Relaxed surfaces of BaAl2Te4 (Fddd)

Miller indices refer to the conventional cell with roughly a = 23.7 Å, b = 23.6 Å, c = 14.1 Å. A slab's termination, or an adsorbate's site, needn't be the most stable one. Unless it was free, the lattice is the bulk crystal's, which may come from another functional.

A (110) slab (32 Al, 16 Ba and 64 Te atoms), relaxed in r2SCAN+rVV10 with the first 54 atoms held:
112
Lattice="13.9116 0 0 0 16.8839 0 0 0 31.6083" pbc="T T F"
Te 3.548 1.726 12.149
Te 10.364 10.168 12.149
Te 6.973 7.178 12.289
Te 13.894 7.162 12.297
Te 0.018 15.604 12.297
Te 6.938 15.619 12.289
Te 10.258 1.441 12.375
Te 3.653 9.883 12.375
Al 12.799 1.052 12.794
Al 1.112 9.494 12.794
Al 5.274 0.354 13.537
Al 8.637 8.796 13.537
Ba 1.739 4.389 13.709
Ba 8.695 4.389 13.709
Ba 5.217 12.831 13.709
Ba 12.173 12.831 13.709
Al 5.274 8.425 13.88
Al 8.637 16.867 13.88
Al 12.799 7.726 14.623
Al 1.112 16.168 14.623
Te 10.258 7.337 15.042
Te 3.653 15.779 15.042
Te 6.973 1.601 15.128
Te 13.894 1.617 15.12
Te 6.938 10.043 15.128
Te 0.018 10.059 15.12
Te 3.548 7.052 15.268
Te 10.364 15.494 15.268
Te 13.841 6.001 16.34
Te 0.07 14.443 16.34
Te 3.496 3.033 16.509
Te 10.416 3.025 16.525
Te 3.495 11.467 16.525
Te 10.416 11.475 16.509
Te 7.131 5.781 16.63
Te 6.781 14.223 16.63
Al 4.59 5.37 17.027
Al 9.321 13.812 17.027
Al 12.115 4.641 17.74
Al 1.796 13.083 17.74
Ba 12.173 0.229 17.905
Ba 1.739 8.67 17.905
Ba 5.217 0.276 17.952
Ba 8.695 8.718 17.952
Al 8.752 4.306 18.118
Al 5.159 12.748 18.118
Al 2.366 3.576 18.831
Al 11.546 12.018 18.831
Te 13.736 3.165 19.228
Te 0.175 11.607 19.228
Te 3.46 5.913 19.349
Te 10.451 5.921 19.333
Te 3.461 14.363 19.333
Te 10.451 14.355 19.349
Te 10.193 2.976 7.97
Te 3.719 11.418 7.97
Te 3.354 2.864 8.071
Te 13.671 5.537 8.07
Te 10.558 11.306 8.071
Te 0.24 13.979 8.07
Te 8.356 7.106 8.232
Te 5.556 15.548 8.232
Al 1.692 4.408 9.348
Al 8.843 4.847 9.323
Al 12.22 12.85 9.348
Al 5.069 13.289 9.323
Ba 8.423 0.183 9.482
Al 12.041 3.999 9.466
Ba 11.586 8.207 9.472
Ba 5.489 8.625 9.482
Al 1.87 12.441 9.466
Ba 2.325 16.649 9.472
Al 4.547 3.417 10.344
Al 9.365 11.859 10.344
Te 7.109 3.255 10.651
Te 6.803 11.697 10.651
Te 13.882 2.569 10.754
Te 0.03 11.011 10.754
Te 3.388 5.742 10.863
Te 10.524 14.184 10.863
Te 10.689 5.415 11.2
Te 3.223 13.857 11.2
Te 7.005 2.989 19.535
Te 6.906 11.431 19.535
Te 13.68 7.535 20.437
Te 0.232 15.976 20.437
Te 3.389 1.903 20.772
Te 7.027 7.415 20.775
Te 10.523 10.345 20.772
Te 6.885 15.857 20.775
Te 10.634 1.485 21.054
Te 3.278 9.927 21.054
Al 8.06 1.314 21.295
Al 5.851 9.756 21.295
Al 1.597 0.492 22.159
Ba 5.094 4.712 22.166
Ba 12.76 4.688 22.209
Al 12.314 8.934 22.159
Ba 1.151 13.13 22.209
Ba 8.817 13.153 22.166
Al 5.172 0.244 22.3
Al 1.611 8.202 22.293
Al 8.739 8.686 22.3
Al 12.301 16.644 22.293
Te 2.118 5.923 23.357
Te 11.793 14.365 23.357
Te 6.775 1.866 23.549
Te 10.626 7.46 23.547
Te 7.137 10.308 23.549
Te 3.286 15.902 23.547
Te 13.727 1.547 23.682
Te 0.185 9.989 23.682

A (211) slab (48 Al, 24 Ba and 96 Te atoms), relaxed in r2SCAN+rVV10:
168
Lattice="13.7141 0 0 -0.3979 34.0069 0 0 0 27.4753" pbc="T T F"
Te 3.444 1.844 7.714
Te 3.267 18.884 7.79
Te 6.371 15.71 7.902
Te 6.172 32.703 7.884
Te 9.991 1.278 8.102
Te 13.338 15.572 8.099
Te 13.165 32.588 8.095
Te 9.801 18.304 8.157
Te 1.346 29.035 8.541
Te 12.169 9.205 8.555
Te 5.28 9.308 8.642
Te 1.605 11.984 8.561
Te 11.496 26.268 8.582
Te 8.475 12.054 8.711
Te 4.662 26.362 8.668
Te 8.239 29.074 8.711
Al 4.883 0.36 9.112
Al 0.926 9.673 9.059
Al 7.752 9.738 9.116
Al 4.697 17.358 9.152
Al 2.198 26.817 9.213
Al 9.059 26.799 9.196
Al 11.903 0.093 9.361
Al 11.707 17.087 9.396
Ba 4.765 29.881 9.449
Ba 11.924 12.668 9.462
Ba 5.003 12.834 9.452
Al 8.041 16.838 9.499
Ba 11.714 29.718 9.478
Al 7.834 33.851 9.475
Ba 1.787 3.969 9.628
Ba 1.547 21.015 9.639
Ba 8.535 4.069 9.706
Ba 8.293 21.091 9.716
Te 11.979 4.988 10.118
Te 5.141 5.056 10.142
Te 11.756 22.022 10.091
Te 4.903 22.092 10.11
Te 1.897 7.604 10.222
Te 8.757 7.625 10.186
Te 1.222 24.654 10.209
Te 8.06 24.658 10.199
Al 11.406 7.565 10.417
Al 0.808 15.985 10.413
Al 12.296 24.606 10.413
Al 0.611 33.028 10.414
Al 4.54 7.612 10.469
Al 5.414 24.657 10.47
Te 3.345 15.723 10.796
Te 3.146 32.786 10.819
Te 6.688 1.43 10.874
Te 9.916 15.518 10.921
Te 6.517 18.411 10.925
Te 9.712 32.58 10.941
Te 13.525 1.352 10.98
Te 13.368 18.326 11
Te 13.51 14.292 12.203
Te 13.31 31.337 12.214
Te 3.354 11.374 12.302
Te 10.228 11.356 12.327
Te 3.12 28.389 12.314
Te 10.022 28.367 12.344
Te 6.55 14.105 12.415
Te 6.351 31.111 12.416
Al 5.71 5.329 12.702
Al 12.583 5.299 12.676
Al 4.405 22.316 12.691
Al 11.252 22.291 12.673
Al 9.087 13.68 12.794
Al 8.895 30.704 12.757
Te 1.479 4.992 13.012
Te 8.334 5.017 13.04
Te 5.164 7.886 13.015
Te 12.027 7.859 12.962
Te 1.78 21.987 13.026
Te 8.635 22.001 13.042
Te 4.897 24.877 13.044
Te 11.763 24.855 12.984
Al 1.643 12.987 13.507
Al 1.419 30.008 13.513
Ba 5.171 0.042 13.725
Ba 8.595 8.539 13.685
Ba 4.905 17.022 13.711
Ba 8.336 25.522 13.658
Ba 12.036 0.031 13.817
Ba 1.753 8.531 13.764
Ba 11.777 17.014 13.79
Ba 1.487 25.511 13.75
Al 5.015 12.566 13.968
Al 4.841 29.552 13.963
Te 1.761 0.676 14.431
Te 4.878 3.566 14.449
Te 11.737 3.552 14.433
Te 12.038 20.536 14.435
Te 8.61 0.698 14.491
Te 1.494 17.667 14.46
Te 8.345 17.694 14.513
Te 5.179 20.561 14.464
Al 11.285 11.873 14.682
Al 11.08 28.856 14.718
Al 2.253 3.237 14.784
Al 9.12 3.262 14.802
Al 0.948 20.224 14.774
Al 7.789 20.254 14.799
Te 0.108 11.448 15.06
Te 10.144 14.197 15.148
Te -0.091 28.449 15.06
Te 9.952 31.193 15.131
Te 3.304 14.179 15.173
Te 3.14 31.171 15.161
Te 6.862 11.261 15.272
Te 6.664 28.223 15.261
Te 7.004 7.227 16.475
Te 6.847 24.201 16.496
Te 10.262 26.98 16.534
Te 0.142 7.142 16.551
Te 10.456 10.035 16.554
Te -0.03 24.123 16.601
Te 3.313 9.83 16.679
Te 3.115 26.774 16.656
Al 1.244 0.896 17.005
Al 2.118 17.941 17.007
Al 8.076 0.947 17.063
Al 5.85 9.568 17.062
Al 8.967 17.988 17.058
Al 5.649 26.532 17.061
Te 5.436 0.899 17.266
Te 12.312 0.895 17.276
Te 4.761 17.949 17.253
Te 11.615 17.928 17.289
Te 1.517 20.497 17.333
Te 1.756 3.461 17.366
Te 8.616 3.531 17.384
Te 8.393 20.565 17.358
Ba 5.111 4.538 17.836
Ba 12.079 4.462 17.76
Ba 11.837 21.484 17.769
Ba 4.871 21.584 17.847
Al 12.331 8.716 17.977
Ba 1.655 12.719 18.024
Ba 8.449 12.885 18.013
Al 12.14 25.708 18
Ba 1.495 29.679 18.026
Ba 8.261 29.842 17.997
Al 8.665 8.466 18.079
Al 8.47 25.46 18.115
Al 1.961 8.195 18.323
Al 4.062 32.743 18.263
Al 10.915 32.761 18.279
Al 12.62 15.815 18.359
Al 5.732 15.88 18.416
Al 1.775 25.193 18.364
Te 11.897 13.499 18.764
Te 1.378 16.245 18.833
Te 11.735 30.486 18.765
Te 1.598 33.198 18.807
Te 5.053 13.569 18.914
Te 8.204 16.348 18.92
Te 4.915 30.525 18.934
Te 8.478 33.292 18.894
Te 10.571 7.249 19.318
Te 7.034 9.981 19.376
Te 10.381 24.275 19.374
Te 6.809 26.972 19.38
Te 0.287 9.843 19.574
Te 0.088 26.857 19.591
Te 3.391 6.669 19.686
Te 3.214 23.709 19.761

A (110) slab (32 Al, 16 Ba and 64 Te atoms), relaxed in r2SCAN+rVV10 with the first 56 atoms held:
112
Lattice="13.9116 0 0 0 16.8839 0 0 0 32.6805" pbc="T T F"
Te 3.408 1.558 12.149
Te 10.504 10 12.149
Te 6.973 6.994 12.297
Te 13.894 7.009 12.289
Te 6.938 15.435 12.297
Te 0.017 15.451 12.289
Te 10.609 1.273 12.375
Te 3.303 9.715 12.375
Al 8.068 0.884 12.794
Al 5.844 9.326 12.794
Al 1.682 0.185 13.537
Al 12.23 8.627 13.537
Ba 5.217 4.221 13.709
Ba 12.173 4.221 13.709
Ba 1.739 12.663 13.709
Ba 8.695 12.663 13.709
Al 1.682 8.256 13.88
Al 12.23 16.698 13.88
Al 8.068 7.558 14.623
Al 5.844 16 14.623
Te 10.609 7.169 15.042
Te 3.303 15.611 15.042
Te 6.973 1.448 15.12
Te 13.894 1.433 15.128
Te 0.017 9.875 15.128
Te 6.938 9.89 15.12
Te 3.408 6.884 15.268
Te 10.504 15.326 15.268
Te 7.026 5.833 16.34
Te 6.886 14.275 16.34
Te 3.46 2.865 16.509
Te 10.451 2.857 16.525
Te 3.461 11.299 16.525
Te 10.451 11.307 16.509
Te 13.736 5.613 16.63
Te 0.175 14.055 16.63
Al 2.366 5.202 17.027
Al 11.546 13.644 17.027
Al 8.752 4.473 17.74
Al 5.159 12.915 17.74
Ba 8.695 0.06 17.905
Ba 5.217 8.502 17.905
Ba 1.739 0.108 17.952
Ba 12.173 8.55 17.952
Al 12.115 4.137 18.118
Al 1.796 12.579 18.118
Al 4.59 3.408 18.831
Al 9.321 11.85 18.831
Te 7.131 2.997 19.228
Te 6.781 11.439 19.228
Te 3.496 5.745 19.349
Te 10.416 5.753 19.333
Te 3.495 14.195 19.333
Te 10.416 14.187 19.349
Te 13.841 2.777 19.517
Te 0.07 11.219 19.517
Te 10.661 2.756 7.995
Te 3.114 11.312 7.952
Te 3.642 2.612 8.088
Te 7.198 5.35 8.06
Te 10.279 11.131 8.094
Te 6.674 13.802 8.087
Te 12.485 6.915 8.2
Al 1.384 13.408 9.013
Al 5.25 4.243 9.329
Al 12.034 4.667 9.31
Al 8.581 12.632 9.376
Al 8.843 3.852 9.47
Ba 9.261 8.064 9.492
Ba 1.412 8.598 9.459
Al 4.851 12.405 9.476
Ba 5.045 16.585 9.599
Ba 12.265 16.83 9.575
Al 2.412 3.229 10.341
Al 11.517 11.666 10.363
Te 13.756 3.025 10.602
Te 0.119 11.51 10.748
Te 7.013 2.484 10.832
Te 3.551 5.563 10.826
Te 6.766 11.021 10.834
Te 10.31 13.994 10.859
Te 3.454 13.974 11.013
Te 10.202 5.259 11.191
Te 7.177 7.379 20.438
Te 3.626 1.639 20.601
Te 13.815 15.766 20.717
Te 13.791 7.162 20.772
Te 10.341 10.198 20.785
Te 10.194 1.616 20.96
Te 3.615 9.647 20.995
Te 7.016 15.516 21.04
Al 12.755 1.236 21.32
Al 1.047 9.485 21.288
Ba 1.956 4.373 22.101
Al 8.526 8.807 22.146
Ba 5.101 12.716 22.11
Ba 12.31 12.917 22.067
Al 5.202 0.228 22.22
Ba 8.062 4.55 22.22
Al 5.341 8.014 22.297
Al 12.109 8.459 22.313
Al 8.761 0.064 22.504
Al 0.8 16.328 23.129
Te 4.838 5.773 23.406
Te 13.875 1.887 23.591
Te 10.172 7.331 23.576
Te 6.712 9.888 23.635
Te 13.754 10.04 23.563
Te 3.357 15.643 23.559
Te 6.935 1.483 23.774
Te 10.242 15.061 23.782
Te 12.913 15.031 24.755

A (100) slab (16 Al, 8 Ba and 32 Te atoms), relaxed in r2SCAN+rVV10 with the first 12 atoms held:
56
Lattice="13.7141 0 0 -6.6581 11.9894 0 0 0 27.8903" pbc="T T F"
Te 6.856 0.021 12.931
Te 3.532 6.013 12.937
Te 10.381 5.977 12.937
Te 7.057 11.969 12.931
Ba 10.286 0 13.929
Ba 0.099 5.995 13.929
Ba 6.957 5.995 13.895
Ba 3.429 0 13.962
Te 1.75 2.985 14.92
Te 8.603 2.988 14.926
Te -1.551 9.004 14.92
Te 5.31 9.001 14.926
Ba 3.429 0 8.484
Ba 6.957 5.995 8.476
Te 0.001 0.066 8.868
Te -3.335 6.018 8.855
Te 3.534 5.972 8.855
Te 0.198 11.924 8.868
Te 10.167 1.885 10.796
Te 3.746 10.105 10.796
Al 7.592 1.477 10.875
Al 0.529 1.639 10.948
Te -0.166 4.113 10.868
Al 10.938 4.362 10.898
Al 4.073 4.461 10.915
Al -3.874 7.528 10.915
Al 2.975 7.627 10.898
Te 0.365 7.876 10.868
Al -0.33 10.351 10.948
Al 6.321 10.513 10.875
Te 6.679 3.942 11.04
Te 7.234 8.047 11.04
Te 3.188 2.011 11.072
Te -2.989 9.979 11.072
Te 12.15 0.76 16.828
Te -1.569 4.751 16.78
Te 1.768 7.238 16.78
Te 1.763 11.23 16.828
Al 7.439 1.737 16.932
Al 0.145 2.721 16.948
Al 3.451 3.298 16.949
Al -3.252 8.691 16.949
Al 0.054 9.268 16.948
Al 6.474 10.253 16.932
Te 4.939 1.142 17.027
Al 9.546 4.355 16.965
Te 5.245 5.178 17.018
Te 8.668 6.812 17.018
Al 4.367 7.635 16.965
Te -4.74 10.848 17.027
Te 1.738 2.998 18.999
Te 8.579 2.977 18.992
Te -1.539 8.992 18.999
Te 5.334 9.012 18.992
Ba 0.099 5.995 19.342
Ba 10.286 0 19.419

A (311) slab (32 Al, 16 Ba and 64 Te atoms), relaxed in r2SCAN+rVV10 with the first 40 atoms held:
112
Lattice="13.7141 0 0 3.1301 21.6518 0 0 0 29.9773" pbc="T T F"
Te 10.273 8.566 12.502
Te 5.158 19.114 12.629
Te 3.229 8.237 12.718
Te 12.015 19.141 12.67
Al 7.787 18.843 12.826
Al 14.644 18.857 12.846
Ba 5.193 2.527 12.852
Ba 12.05 2.546 12.88
Al 5.787 7.819 12.989
Al 12.054 6.979 13.547
Al 1.66 6.449 13.881
Al 7.927 5.61 14.44
Ba 1.665 10.882 14.549
Ba 8.522 10.901 14.576
Al 9.058 16.237 14.603
Al 15.915 16.223 14.582
Te 10.485 5.192 14.71
Te 4.829 15.939 14.758
Te 11.686 15.966 14.799
Te 3.441 4.862 14.926
Te 3.546 0.604 15.382
Te 10.399 0.598 15.379
Te 6.875 7.829 15.395
Te 13.728 7.83 15.401
Te 5.097 11.419 15.383
Te 11.946 11.45 15.362
Te 15.278 18.646 15.401
Te 8.423 18.68 15.378
Te 6.944 3.56 15.799
Te 13.614 3.234 16.022
Te 8.251 14.184 15.989
Te 15.108 14.161 15.955
Al 5.625 13.888 16.152
Al 12.482 13.898 16.167
Ba 4.994 19.219 16.218
Ba 11.851 19.237 16.246
Al 2.458 2.825 16.306
Al 8.725 1.99 16.87
Al 12.045 1.48 17.234
Al 4.598 0.644 17.799
Te 8.308 4.293 8.03
Te 1.587 4.335 8.112
Ba 15.227 21.189 8.268
Te 12.013 7.139 8.407
Te 3.063 10.811 8.529
Te 5.13 7.063 8.608
Al 5.852 4.695 8.745
Al 12.875 4.856 8.71
Te 10.041 10.603 8.726
Te 4.929 21.452 8.686
Te 11.808 21.459 8.686
Te 13.669 13.968 9.005
Te 4.979 2.358 9.266
Te 6.492 13.249 9.27
Te 11.743 2.639 9.375
Al 2.369 2.272 9.518
Al 9.082 2.292 9.487
Ba 8.609 7.498 9.524
Ba 1.723 7.708 9.521
Al 15.105 12.21 10.068
Al 4.729 11.579 10.336
Al 8.392 11.831 10.28
Al 11.242 10.584 11.068
Al 4.43 21.21 11.247
Al 11.152 21.185 11.242
Ba 5.022 15.706 11.346
Ba 11.94 15.652 11.305
Te 13.779 10.305 11.41
Te 8.556 20.863 11.39
Te 6.59 10.015 11.516
Te 15.503 20.952 11.578
Te 6.865 5.635 12.035
Te 13.711 5.639 12.011
Te 3.193 12.859 12.024
Te 8.433 16.393 12.033
Te 15.314 16.459 12.005
Te 1.762 2.003 12.083
Te 8.603 2.001 12.054
Te 10.041 12.754 12.088
Ba 5.097 5.886 17.882
Ba 12.027 5.896 17.853
Al 11.436 11.148 17.919
Te 7.158 0.185 18.042
Al 4.559 11.165 17.952
Te 8.787 11.036 18.178
Te 1.918 11.058 18.191
Te 3.304 21.646 18.283
Te 3.51 2.811 18.735
Al 7.768 8.749 18.735
Te 5.072 13.641 18.745
Te 11.934 13.595 18.747
Te 10.334 17.248 18.712
Te 3.561 17.376 18.725
Te 10.369 2.825 18.787
Al 14.663 8.748 18.767
Te 8.586 6.417 18.858
Te 1.737 6.416 18.991
Te 6.95 20.111 19.23
Te 13.586 19.601 19.261
Te 5.327 9.147 19.406
Te 12.192 9.122 19.363
Ba 8.519 14.425 19.432
Ba 15.278 14.56 19.488
Al 16.163 19.606 19.694
Al 8.759 18.541 20.346
Al 5.149 18.411 20.567
Al 12.117 17.84 20.683
Ba 8.953 0.38 20.904
Te 7.045 16.894 21.49
Te 13.432 16.068 21.831
Te 3.502 19.667 22.053
Te 10.451 19.352 22.16
